Relaxed surfaces of Na2TiTeO6 (P-31c)

Miller indices refer to the conventional cell with roughly a = 5.2 Å, c = 10.4 Å. A slab's termination, or an adsorbate's site, needn't be the most stable one. Unless it was free, the lattice is the bulk crystal's, which may come from another functional.

A (0001) slab (4 Na, 12 O, 2 Te and 2 Ti atoms), relaxed in r2SCAN:
20
Lattice="5.2161 0 0 -2.608 4.5173 0 0 0 24.4963" pbc="T T F"
Na 0 3.012 7.688
O 3.668 0.232 8.532
O 0.975 1.225 8.532
O 3.181 3.06 8.532
Ti 2.608 1.506 9.511
Te 0 0 9.69
O 1.606 0.24 10.713
O 4.205 1.271 10.713
O 2.013 3.006 10.713
Na 0 3.012 11.864
Na 2.608 1.506 12.632
O 0.595 1.511 13.783
O -1.597 3.246 13.783
O 1.002 4.277 13.783
Te 0 0 14.807
Ti 0 3.012 14.985
O -0.573 1.457 15.964
O 1.633 3.292 15.964
O -1.06 4.285 15.964
Na 2.608 1.506 16.808

A (2-1-14) slab (24 Na, 72 O, 12 Te and 12 Ti atoms), relaxed in r2SCAN:
120
Lattice="9.0345 0 0 0 14.8559 0 0 0 24.8068" pbc="T T F"
O 1.394 1.024 6.965
O 3.963 3.081 7.04
O 7.64 8.452 6.965
O 5.071 10.509 7.04
Na 6.026 2.012 7.239
O 8.002 3.225 7.247
Na 3.008 9.44 7.239
O 1.033 10.653 7.247
Na 2.744 4.991 7.284
Na 6.29 12.419 7.284
O 4.368 0.397 7.71
O 7.871 0.513 7.696
Ti 3.042 1.808 7.717
O 4.666 7.825 7.71
O 1.164 7.941 7.696
Ti 5.993 9.236 7.717
Te 0.095 1.981 7.957
Te 8.94 9.409 7.957
O 1.575 3.13 8.334
Na 7.526 5.185 8.347
O 7.46 10.558 8.334
Na 1.508 12.613 8.347
O 3.028 6.21 9.22
O 6.007 13.638 9.22
O 5.749 5.995 9.494
Ti 1.504 7.369 9.516
O 3.285 13.423 9.494
Ti 7.53 14.796 9.516
Te 4.527 0.037 9.614
O 3.239 1.487 9.646
O 0.193 5.98 9.566
Te 4.507 7.465 9.614
O 5.796 8.915 9.646
O 8.842 13.408 9.566
O 8.809 1.568 9.759
O 0.226 8.996 9.759
O 6.033 1.198 9.854
O 3.002 8.626 9.854
Na 2.988 3.965 10.076
Na 6.047 11.393 10.076
O 7.564 4.465 11.058
O 1.471 11.893 11.058
Na 1.495 1.639 11.274
Na 7.54 9.067 11.274
O 4.734 4.089 11.438
Ti 5.996 5.537 11.38
O 4.301 11.517 11.438
Ti 3.039 12.965 11.38
O 1.242 4.21 11.471
Te 9.02 5.678 11.479
O 1.255 7.135 11.475
O 4.71 7.085 11.484
O 7.792 11.638 11.471
Te 0.014 13.106 11.479
O 4.324 14.513 11.484
O 7.78 14.563 11.475
Na 7.394 2.27 11.655
Na 1.641 9.698 11.655
O 7.5 6.819 11.814
O 1.535 14.247 11.814
O 2.982 2.645 12.992
O 6.052 10.073 12.992
Na 2.877 7.194 13.151
Na 6.158 14.622 13.151
O 5.772 2.329 13.332
O 0.193 2.379 13.323
Te 4.503 3.786 13.328
O 5.759 5.254 13.336
O 3.262 9.757 13.332
O 8.841 9.807 13.323
Te 4.532 11.214 13.328
O 3.275 12.682 13.336
Ti 1.478 3.926 13.426
O 0.216 5.375 13.369
Ti 7.556 11.354 13.426
O 8.818 12.803 13.369
Na 3.023 0.397 13.533
Na 6.012 7.825 13.533
O 3.047 4.999 13.749
O 5.988 12.427 13.749
Na 7.505 5.499 14.731
Na 1.529 12.927 14.731
O 4.743 0.468 15.047
O 7.519 0.838 14.953
O 4.292 7.896 15.047
O 1.515 8.266 14.953
O 1.279 0.549 15.161
Te 9.024 1.999 15.193
O 4.71 3.484 15.241
O 7.756 7.976 15.161
Te 0.01 9.427 15.193
O 4.324 10.912 15.241
Ti 6.021 2.095 15.29
O 1.232 3.469 15.313
Ti 3.013 9.523 15.29
O 7.803 10.897 15.313
O 7.545 3.254 15.587
O 1.489 10.682 15.587
Na 3.009 4.279 16.459
O 6.092 6.334 16.473
Na 6.025 11.707 16.459
O 2.942 13.762 16.473
Te 4.422 0.055 16.85
Te 4.612 7.483 16.85
Ti 1.475 0.227 17.09
O 5.681 1.523 17.111
O 0.149 1.639 17.097
Ti 7.559 7.655 17.09
O 3.353 8.951 17.111
O 8.886 9.067 17.097
Na 7.262 4.473 17.523
Na 1.773 11.901 17.523
Na 7.526 0.024 17.567
O 3.484 6.239 17.56
Na 1.509 7.452 17.567
O 5.55 13.667 17.56
O 3.123 1.012 17.841
O 8.481 6.383 17.767
O 5.912 8.44 17.841
O 0.554 13.811 17.767

A (11-22) slab (20 Na, 60 O, 10 Te and 10 Ti atoms), relaxed in r2SCAN:
100
Lattice="9.0345 0 0 0 11.7931 0 0 0 26.1928" pbc="T T F"
O 4.308 2.768 7.184
O 0.21 8.665 7.184
O 8.18 1.354 7.35
O 1.42 3.108 7.402
O 5.372 7.251 7.35
O 3.097 9.004 7.402
Na 5.03 4.965 7.664
Na 8.521 10.861 7.664
Na 6.033 1.644 8.283
Ti 3.057 2.701 8.322
Na 7.518 7.541 8.283
Ti 1.461 8.598 8.322
Te 0.119 2.322 8.549
Te 4.398 8.219 8.549
O 8.704 4.071 9.176
O 4.848 9.967 9.176
O 1.605 1.441 9.295
O 2.913 7.338 9.295
O 3.25 4.194 9.456
O 1.267 10.091 9.456
O 5.97 4.126 9.656
O 7.582 10.022 9.656
O 4.249 1.868 9.777
Na 1.358 5.585 9.831
O 0.268 7.765 9.777
Na 3.159 11.481 9.831
O 7.934 1.848 9.972
O 5.618 7.745 9.972
Ti 7.528 3.635 10.742
Ti 6.024 9.532 10.742
Te 4.527 3.479 10.78
Te 9.025 9.376 10.78
Na 1.51 1.516 11.692
O 4.351 5.17 11.711
O 7.844 5.234 11.725
Na 3.007 7.412 11.692
O 0.167 11.067 11.711
O 5.708 11.131 11.725
O 6.054 2.852 11.785
O 7.497 8.749 11.785
Na 7.446 0.775 12.026
Na 6.106 6.672 12.026
O 3.277 2.957 12.144
O 8.883 3.049 12.106
O 1.557 5.42 12.094
O 1.241 8.854 12.144
O 4.669 8.946 12.106
O 2.961 11.316 12.094
Te 0.076 4.679 13.096
Ti 3.074 4.679 13.096
Ti 1.444 10.575 13.096
Te 4.442 10.575 13.096
O 1.241 0.503 14.049
O 3.277 6.4 14.049
O 4.669 0.411 14.087
O 1.557 3.937 14.099
O 8.883 6.308 14.087
O 2.961 9.834 14.099
Na 6.106 2.685 14.167
Na 7.446 8.582 14.167
O 7.497 0.608 14.408
O 6.054 6.505 14.408
Na 3.007 1.945 14.501
O 7.844 4.123 14.468
O 4.351 4.187 14.482
Na 1.51 7.841 14.501
O 5.708 10.019 14.468
O 0.167 10.084 14.482
Te 4.527 5.878 15.413
Te 9.025 11.774 15.413
Ti 7.528 5.722 15.451
Ti 6.024 11.618 15.451
O 5.618 1.612 16.221
O 7.934 7.509 16.221
O 0.268 1.593 16.416
Na 1.358 3.773 16.362
O 4.249 7.489 16.416
Na 3.159 9.669 16.362
O 5.97 5.232 16.536
O 7.582 11.128 16.536
O 3.25 5.163 16.736
O 1.267 11.059 16.736
O 2.913 2.019 16.897
O 1.605 7.916 16.897
O 8.704 5.287 17.017
O 4.848 11.183 17.017
Te 4.398 1.138 17.644
Te 0.119 7.035 17.644
Ti 1.461 0.76 17.871
Na 7.518 1.816 17.91
Ti 3.057 6.656 17.871
Na 6.033 7.713 17.91
Na 5.03 4.393 18.529
Na 8.521 10.289 18.529
O 3.097 0.353 18.791
O 5.372 2.107 18.843
O 1.42 6.25 18.791
O 8.18 8.003 18.843
O 0.21 0.692 19.009
O 4.308 6.589 19.009

A (10-11) slab (12 Na, 36 O, 6 Te and 6 Ti atoms), relaxed in r2SCAN:
60
Lattice="5.2161 0 0 2.608 11.5011 0 0 0 27.0854" pbc="T T F"
O 2.285 1.81 7.15
Na 5.451 3.155 7.897
O 4.862 7.673 8.133
Na 2.789 8.629 8.196
O 3.774 11 8.301
Te 2.637 0.733 8.549
O 3.769 5.018 8.765
O 6.319 10.682 8.916
O 4.25 1.59 9.15
Ti 5.21 6.318 9.108
O 1.133 4.594 9.549
O 1.779 7.02 9.585
Ti 2.668 11.485 9.793
O 1.604 1.256 10.044
Na 5.302 9.017 10.232
Te 2.672 5.462 10.278
O 4.239 6.585 10.707
O 3.251 9.949 10.78
Na 5.268 3.011 10.885
O 3.211 3.897 11.298
O 4.592 0.389 11.582
Na 2.657 1.512 12.073
O 1.996 5.889 12.089
O 6.265 9.245 12.362
Te 2.619 10.36 12.584
Na 5.249 6.961 12.676
O 1.002 3.231 12.948
Ti 2.594 4.382 13.102
O 4.192 11.285 13.204
O 3.621 8.867 13.302
O 4.203 5.264 13.783
O 3.633 2.846 13.881
Ti 5.23 9.749 13.983
O 6.823 10.899 14.138
Na 2.575 7.17 14.409
Te 5.205 3.771 14.501
O 1.559 4.886 14.724
Na 2.559 1.118 15.012
O 5.828 8.242 14.996
O 0.624 2.24 15.503
O 4.613 10.234 15.788
Na 2.557 11.12 16.2
O 4.574 4.182 16.305
O 3.585 7.546 16.378
Te 5.152 8.669 16.807
Na 2.523 5.114 16.854
O 3.612 1.374 17.041
Ti 5.156 2.646 17.292
O 6.045 7.111 17.501
O 6.691 9.537 17.537
O 0.966 1.04 17.936
Ti 2.614 7.813 17.977
O 1.506 3.448 18.17
O 4.055 9.113 18.32
Te 2.579 1.897 18.537
O 4.05 3.131 18.784
Na 5.035 5.502 18.89
O 2.962 6.457 18.952
Na 7.589 10.976 19.188
O 2.931 0.82 19.936

A (11-20) slab (16 Na, 48 O, 8 Te and 8 Ti atoms), relaxed in r2SCAN with the first 32 atoms held:
80
Lattice="9.0345 0 0 0 10.5768 0 0 0 24.6962" pbc="T T F"
O 6.006 3.738 10.459
O 3.028 9.026 10.459
Na 1.506 0.45 11.044
Te 4.517 2.644 11.044
Ti 7.529 2.644 11.044
Na 1.506 4.838 11.044
Na 7.529 5.739 11.044
Ti 1.506 7.933 11.044
Te 4.517 7.933 11.044
Na 7.529 10.127 11.044
O 6.006 1.551 11.629
O 3.028 6.839 11.629
O 3.266 1.551 12.041
O 5.768 6.839 12.041
O 8.797 1.551 12.07
O 0.238 6.839 12.07
O 4.279 3.738 12.626
O 4.755 9.026 12.626
O 7.783 3.738 12.655
O 1.251 9.026 12.655
O 1.489 3.738 13.067
O 7.545 9.026 13.067
Na 6.023 0.45 13.652
Te 0 2.644 13.652
Ti 3.012 2.644 13.652
Na 6.023 4.838 13.652
Na 3.012 5.739 13.652
Te 0 7.933 13.652
Ti 6.023 7.933 13.652
Na 3.012 10.127 13.652
O 1.489 1.551 14.237
O 7.545 6.839 14.237
O 7.864 2.924 7.25
O 1.171 8.212 7.25
O 4.151 3.973 7.488
O 4.883 9.261 7.488
Na 6.298 0.814 8.033
O 1.461 3.964 7.99
Na 2.737 6.102 8.033
O 7.573 9.252 7.99
Na 6.261 4.581 8.188
Na 2.773 9.87 8.188
Te 0.105 2.728 8.517
Ti 3.132 3.036 8.454
Te 8.929 8.017 8.517
Ti 5.903 8.324 8.454
O 1.558 1.512 8.571
O 7.476 6.8 8.571
O 4.351 1.715 9.353
O 4.683 7.003 9.353
O 8.005 1.506 9.551
O 1.029 6.795 9.551
O 8.717 3.856 10.004
O 0.318 9.144 10.004
O 3.203 3.775 10.19
O 5.831 9.063 10.19
O 7.721 1.514 14.506
O 1.314 6.802 14.506
O 4.2 1.433 14.692
O 4.835 6.721 14.692
O 3.488 3.782 15.145
O 5.547 9.071 15.145
O 8.868 3.574 15.343
O 0.166 8.862 15.343
O 6.075 3.777 16.125
O 2.959 9.065 16.125
Ti 7.649 2.252 16.242
Te 4.622 2.56 16.179
Ti 1.385 7.541 16.242
Te 4.412 7.849 16.179
Na 1.744 0.707 16.508
Na 7.291 5.995 16.508
O 5.978 1.324 16.707
Na 1.78 4.475 16.663
O 3.056 6.613 16.707
Na 7.254 9.763 16.663
O 8.669 1.315 17.208
O 0.366 6.604 17.208
O 3.346 2.365 17.447
O 5.688 7.653 17.447

A (2-1-12) slab (20 Na, 60 O, 10 Te and 10 Ti atoms), relaxed in r2SCAN:
100
Lattice="9.0345 0 0 0 11.7931 0 0 0 26.117" pbc="T T F"
O 3.129 2.459 7.727
O 1.388 8.356 7.727
O 5.742 0.313 7.924
O 8.365 2.677 7.901
Na 3.337 4.75 7.852
O 7.81 6.21 7.924
O 5.187 8.574 7.901
Na 1.18 10.647 7.852
Ti 7.356 1.501 8.548
Ti 6.195 7.398 8.548
Te 4.348 1.407 8.575
Te 0.169 7.304 8.575
O 5.762 2.672 8.707
O 7.79 8.568 8.707
O 1.316 5.727 8.78
O 5.005 5.819 8.843
O 3.201 11.623 8.78
O 8.547 11.715 8.843
Na 1.175 2.997 9.134
Na 3.343 8.893 9.134
Na 7.201 4.376 9.19
Na 6.351 10.273 9.19
O 4.077 1.509 10.436
O 0.441 7.405 10.436
O 7.609 1.532 10.46
O 5.942 7.428 10.46
Te 8.883 0.114 10.744
O 1.364 1.286 10.667
O 3.202 4.699 10.651
Ti 1.656 5.828 10.717
Te 4.669 6.011 10.744
O 3.153 7.182 10.667
O 1.315 10.595 10.651
Ti 2.861 11.725 10.717
O 0.331 4.502 11.14
O 5.908 4.585 11.132
O 4.186 10.399 11.14
O 7.643 10.482 11.132
Na 5.914 2.125 11.734
Na 7.638 8.021 11.734
Na 3.001 2.821 12.044
Na 1.516 8.717 12.044
O 3.123 0.275 12.633
O 1.394 6.171 12.633
O 8.731 0.325 12.662
O 4.82 6.222 12.662
O 5.895 0.155 12.973
O 7.657 6.052 12.973
O 7.657 3.563 13.144
Te 0.091 4.807 13.059
Ti 6.147 4.807 13.059
O 5.895 9.46 13.144
Te 4.426 10.704 13.059
Ti 7.404 10.704 13.059
O 1.394 3.444 13.484
O 4.82 3.393 13.455
O 3.123 9.34 13.484
O 8.731 9.29 13.455
Na 1.516 0.898 14.073
Na 3.001 6.794 14.073
Na 7.638 1.594 14.383
Na 5.914 7.49 14.383
O 5.908 5.03 14.985
O 0.331 5.112 14.977
O 7.643 10.926 14.985
O 4.186 11.009 14.977
O 3.153 2.433 15.45
Te 4.669 3.604 15.373
Ti 1.656 3.787 15.4
O 1.364 8.329 15.45
Te 8.883 9.5 15.373
Ti 2.861 9.683 15.4
O 3.202 4.916 15.466
O 1.315 10.813 15.466
O 0.441 2.21 15.681
O 5.942 2.187 15.657
O 4.077 8.106 15.681
O 7.609 8.083 15.657
Na 7.201 5.239 16.927
Na 6.351 11.135 16.927
Na 3.343 0.721 16.983
Na 1.175 6.618 16.983
O 5.005 3.796 17.274
O 1.316 3.888 17.337
O 8.547 9.693 17.274
O 3.201 9.785 17.337
O 7.79 1.047 17.411
O 5.762 6.943 17.411
Te 0.169 2.311 17.542
Te 4.348 8.208 17.542
Ti 6.195 2.217 17.569
Ti 7.356 8.113 17.569
O 5.187 1.041 18.216
O 7.81 3.405 18.193
O 8.365 6.937 18.216
O 5.742 9.302 18.193
Na 3.337 4.865 18.265
Na 1.18 10.761 18.265
O 1.388 1.259 18.39
O 3.129 7.156 18.39

A (2-1-13) slab (20 Na, 60 O, 10 Te and 10 Ti atoms), relaxed in r2SCAN with the first 40 atoms held:
100
Lattice="9.0345 0 0 4.5173 13.1562 0 0 0 24.768" pbc="T T F"
O 4.279 0.513 10.637
Na 7.529 3.063 10.555
O 6.006 10.953 10.631
O 7.783 0.496 10.66
Te 4.517 12.18 10.811
Ti 7.529 12.18 10.811
O 1.489 0.251 10.991
O 8.797 10.691 10.986
O 12.301 10.708 10.963
Na 3.012 8.141 11.068
Na 6.023 8.865 11.603
O 3.028 3.599 11.68
O 5.768 6.298 11.709
O 9.272 6.316 11.685
Te 4.517 4.826 11.86
Ti 10.54 4.826 11.86
O 9.272 3.337 12.034
O 5.768 3.354 12.011
O 3.028 6.053 12.04
Na 6.023 0.788 12.116
Na 3.012 1.511 12.652
O 10.524 9.402 12.728
O 4.279 12.118 12.734
O 7.783 12.101 12.757
Te 9.035 10.629 12.908
Ti 12.046 10.629 12.908
O 4.279 9.14 13.083
O 7.783 9.157 13.059
O 10.524 11.856 13.088
Na 7.529 6.59 13.165
Na 10.54 7.314 13.7
O 7.545 2.048 13.777
O 10.286 4.747 13.805
O 4.755 4.765 13.782
Ti 6.023 3.275 13.957
Te 9.035 3.275 13.957
O 1.251 1.803 14.108
O 4.755 1.786 14.131
O 7.545 4.502 14.137
Na 6.023 12.393 14.213
O 9.539 8.822 6.758
O 5.599 9.043 6.969
O 3.171 6.733 7.079
Na 7.544 7.849 7.073
Na 8.238 4.121 7.64
Ti 10.547 7.798 7.606
O 9.219 6.291 7.828
O 5.719 6.426 7.835
Te 4.459 7.918 7.83
O 12.018 9.083 8.015
Na 6.05 11.068 8.034
O 3.415 1.95 8.117
O 10.462 12.762 8.077
Na 3.421 4.446 8.212
O 8.608 1.999 8.301
Te 4.559 0.696 8.789
Ti 7.6 0.679 8.754
O 7.848 12.344 8.824
O 4.309 12.291 8.894
O 6.046 1.869 9.083
Na 10.531 10.539 9.255
O 7.588 5.074 9.618
O 10.323 7.775 9.56
Na 1.52 2.207 9.697
Ti 6.067 6.26 9.745
O 4.805 7.866 9.681
Te 9.064 6.357 9.767
O 7.558 7.541 9.833
O 10.296 4.855 9.886
O 4.729 4.884 9.951
O 8.823 10.571 14.817
O 5.994 7.914 14.935
O 12.29 10.6 14.882
Te 4.488 9.098 15.001
Ti 7.485 9.196 15.023
Na 7.515 0.092 15.071
O 8.747 7.59 15.087
O 3.229 7.68 15.208
O 5.964 10.381 15.15
Na 3.02 4.916 15.513
O 2.989 0.43 15.685
O 5.704 3.111 15.944
O 9.243 3.164 15.874
Ti 1.434 1.62 16.014
Te 4.476 1.603 15.979
O 0.427 0.3 16.467
Na 10.131 11.009 16.556
O 5.619 0.349 16.651
O 3.09 2.693 16.691
Na 7.502 4.387 16.734
O 10.569 6.372 16.753
Te 9.093 7.538 16.938
O 7.833 9.029 16.933
O 4.332 9.164 16.94
Na 5.313 11.335 17.128
Ti 3.005 7.657 17.162
Na 6.007 7.606 17.695
O 10.38 8.723 17.689
O 7.952 6.412 17.799
O 4.013 6.633 18.01

A (10-12) slab (12 Na, 36 O, 6 Te and 6 Ti atoms), relaxed in r2SCAN:
60
Lattice="5.2161 0 0 0 13.9101 0 0 0 25.0125" pbc="T T F"
Na 2.646 5.542 7.049
O 5.025 5.41 7.189
O 3.474 3.08 7.471
Ti 5.117 3.926 8.058
O 1.007 2.278 8.265
O 3.738 9.391 8.517
O 4.903 11.945 8.48
Na 0.017 0.393 8.89
O 1.608 4.627 8.924
Te 2.554 2.985 9.145
O 1.008 8.712 9.063
Te 0.002 10.34 9.294
Na 2.785 12.695 9.442
O 3.167 1.174 9.567
O 4.151 3.963 9.715
Na 0.114 6.505 9.658
Ti 2.644 9.066 10.034
O 1.643 10.865 10.098
O 3.254 7.361 10.562
O 4.182 10.213 10.844
O 1.02 0.046 10.946
O 2.02 2.843 11.025
Ti 2.615 1.07 11.484
Na 0.006 3.753 11.67
O 3.667 13.31 11.683
O 1.008 6.252 11.851
O 1.984 8.962 11.926
Na 2.565 11.374 12.208
O 4.248 1.723 12.347
Te 2.595 7.207 12.414
Te 0.013 0.076 12.598
O 3.576 5.559 12.666
Na 0.043 9.819 12.805
O 0.624 12.231 13.086
O 1.6 1.031 13.162
Na 2.602 3.53 13.343
O 4.157 7.883 13.329
Ti 5.209 6.213 13.529
O 0.588 4.44 13.988
O 1.588 7.237 14.067
O 3.642 10.98 14.168
O 4.57 13.832 14.451
O 0.965 10.328 14.915
Ti 5.18 12.127 14.979
O 3.673 3.32 15.298
Na 2.495 0.778 15.355
O 4.658 6.109 15.446
Na 5.04 8.498 15.571
Te 2.606 10.853 15.719
Te 0.054 4.298 15.867
O 1.6 12.481 15.95
O 1 2.656 16.089
Na 2.591 6.89 16.123
O 2.921 9.248 16.533
O 4.086 11.801 16.496
O 1.601 5.004 16.748
Ti 2.707 3.357 16.954
O 4.35 4.203 17.541
O 2.799 1.873 17.824
Na 5.178 1.741 17.964
